Relaxed structures from a DFT study of one impact of a neutral 15 eV Ar atom on Si(100)-(2×1), with one Cl on each dimer atom; incident along the normal, aimed at a point 0.1 Å from the highest Si atom, on a line that passes 0.75 Å from Cl 1.9 Å above the top and 0.10 Å from Si at the top

They can include metastable forms, forms that only their symmetry keeps from distorting, and reference structures, such as a clean host or a free molecule. Many lattices were held, and may come from another functional. Learned potentials proposed many of the starting structures, and made any amorphous part.

A slab after an impact (16 Cl, 32 H and 144 Si atoms), relaxed in r2SCAN with the first 64 atoms held:
192
Lattice="10.8715 10.8715 0 -10.8715 10.8715 0 0 0 27.6" pbc="T T F"
H 0.805 0.805 2.004
H 1.913 1.913 2.004
H -1.914 3.522 2
H 3.523 3.523 2.004
H -0.804 4.632 2
H 4.63 4.63 2.004
H -4.63 6.241 2.004
H 0.804 6.24 2
H 6.241 6.241 2.004
H -3.523 7.348 2.004
H 1.914 7.35 2
H 7.348 7.348 2.004
H -7.35 8.958 2
H -1.913 8.959 2.004
H 3.522 8.958 2
H 8.959 8.959 2.004
H -6.24 10.068 2
H -0.805 10.066 2.004
H 4.632 10.068 2
H 10.066 10.066 2.004
H -4.632 11.675 2
H 0.805 11.677 2.004
H 6.24 11.675 2
H -3.522 12.786 2
H 1.913 12.784 2.004
H 7.35 12.786 2
H -1.914 14.393 2
H 3.523 14.395 2.004
H -0.804 15.503 2
H 4.63 15.502 2.004
H 0.804 17.111 2
H 1.914 18.221 2
Si 0 0 2.927
Si -2.718 2.718 2.927
Si 2.718 2.718 2.927
Si -5.436 5.436 2.927
Si 0 5.436 2.927
Si 5.436 5.436 2.927
Si -8.154 8.154 2.927
Si -2.718 8.154 2.927
Si 2.718 8.154 2.927
Si 8.154 8.154 2.927
Si -5.436 10.872 2.927
Si 0 10.872 2.927
Si 5.436 10.872 2.927
Si -2.718 13.589 2.927
Si 2.718 13.589 2.927
Si 0 16.307 2.927
Si -1.359 1.359 4.286
Si -4.077 4.077 4.286
Si 1.359 4.077 4.286
Si -6.795 6.795 4.286
Si -1.359 6.795 4.286
Si 4.077 6.795 4.286
Si -9.513 9.513 4.286
Si -4.077 9.513 4.286
Si 1.359 9.513 4.286
Si 6.795 9.513 4.286
Si -6.795 12.231 4.286
Si -1.359 12.231 4.286
Si 4.077 12.231 4.286
Si -4.077 14.948 4.286
Si 1.359 14.948 4.286
Si -1.359 17.666 4.286
Si -0.002 2.713 5.635
Si -2.723 5.443 5.619
Si -5.432 8.149 5.645
Si -0.001 8.157 5.626
Si -8.141 10.863 5.62
Si 2.714 10.876 5.627
Si 8.155 10.87 5.643
Si -5.431 13.588 5.628
Si 5.428 13.595 5.625
Si -2.715 16.303 5.626
Si 0.006 19.016 5.622
Si 2.714 5.444 5.651
Si 5.428 8.159 5.651
Si -2.713 10.87 5.655
Si 0.001 13.587 5.656
Si 2.721 16.301 5.653
Si -1.382 4.083 6.962
Si -4.061 6.79 6.997
Si 1.346 6.822 6.995
Si -6.787 9.526 6.992
Si -1.336 9.504 7.005
Si 4.057 9.534 6.995
Si -9.504 12.202 6.961
Si -4.078 12.246 7.001
Si 1.374 12.217 7.007
Si 6.782 12.249 6.974
Si -6.78 14.938 6.984
Si 4.075 14.923 7.01
Si -1.37 14.959 7.001
Si -4.063 17.653 6.982
Si 1.344 17.665 6.995
Si -1.339 20.366 6.974
Si -2.739 2.741 8.327
Si -0.031 5.439 8.301
Si -8.189 8.194 8.322
Si 5.42 10.909 8.328
Si -8.141 13.548 8.299
Si -5.417 16.298 8.342
Si 5.462 16.277 8.338
Si -2.683 19 8.325
Si 0.02 21.719 8.326
Si -2.688 8.141 8.361
Si 2.686 8.194 8.363
Si 0.038 10.842 8.373
Si -5.428 10.888 8.363
Si -2.725 13.606 8.367
Si 2.73 13.553 8.39
Si -0.013 16.307 8.368
Si -1.351 1.366 9.604
Si 1.345 4.052 9.563
Si -6.803 6.812 9.571
Si 4.079 6.817 9.63
Si 6.822 9.536 9.58
Si -1.362 6.753 9.74
Si -4.023 9.539 9.691
Si -6.828 12.211 9.732
Si -1.319 12.241 9.663
Si 1.329 14.91 9.698
Si 1.372 9.532 9.827
Si 4.088 12.208 9.795
Si 6.801 14.938 9.766
Si -4.081 14.951 9.764
Si -1.353 17.667 9.762
Si 1.348 20.389 9.761
Si 0.002 2.728 10.92
Si 2.672 5.436 10.882
Si -5.46 8.165 10.911
Si 5.445 8.217 10.918
Si 8.164 10.882 10.919
Si 2.719 16.339 10.913
Si -0.001 8.088 11.125
Si -2.647 10.941 11.062
Si -0.001 13.526 11.099
Si -5.489 13.579 11.09
Si -2.703 16.303 11.144
Si -2.722 5.424 11.154
Si -8.181 10.879 11.155
Si 2.757 10.88 11.237
Si 5.454 13.58 11.159
Si -0.003 19.033 11.155
Si 3.95 4.096 12.345
Si 6.774 6.894 12.349
Si 1.285 1.436 12.415
Si -1.295 4.013 12.406
Si 1.458 6.731 12.404
Si -4.207 6.82 12.362
Si -1.533 9.338 12.411
Si -6.772 9.445 12.386
Si 9.454 9.583 12.398
Si -4.113 12.205 12.412
Si 6.871 12.158 12.417
Si 4.059 15.064 12.356
Si 1.412 17.613 12.404
Si 4.148 9.41 12.477
Si -1.33 14.897 12.478
Si 1.38 12.278 12.561
Si 4.706 6.151 13.058
Si -0.509 0.507 13.606
Si -2.207 2.221 13.612
Si 2.181 3.244 13.622
Si 0.486 4.964 13.604
Si -3.393 8.586 13.623
Si 7.674 8.649 13.604
Si -5.012 10.381 13.609
Si 5.982 10.354 13.64
Si 2.287 14.207 13.556
Si 0.499 15.826 13.631
Si 4.916 16.817 13.616
Si 3.206 18.521 13.617
Si 3.171 7.671 13.715
Si -2.878 13.656 13.771
Cl -0.344 9.71 14.162
Cl -4.082 15.034 14.75
Si 0.851 11.737 14.884
Cl 2.56 10.559 15.291
Cl -2.18 12.488 15.307
Cl -0.009 0.019 15.546
Cl -5.414 5.471 15.544
Cl 0.03 5.505 15.54
Cl -5.522 10.89 15.539
Cl 2.875 13.926 15.539
Cl -2.697 18.928 15.517
Cl -2.652 2.76 15.551
Cl 2.743 2.823 15.561
Cl -8.134 8.146 15.561
Cl -2.952 8.101 15.576
Cl 5.794 10.838 15.635
Cl 0.037 16.272 15.589
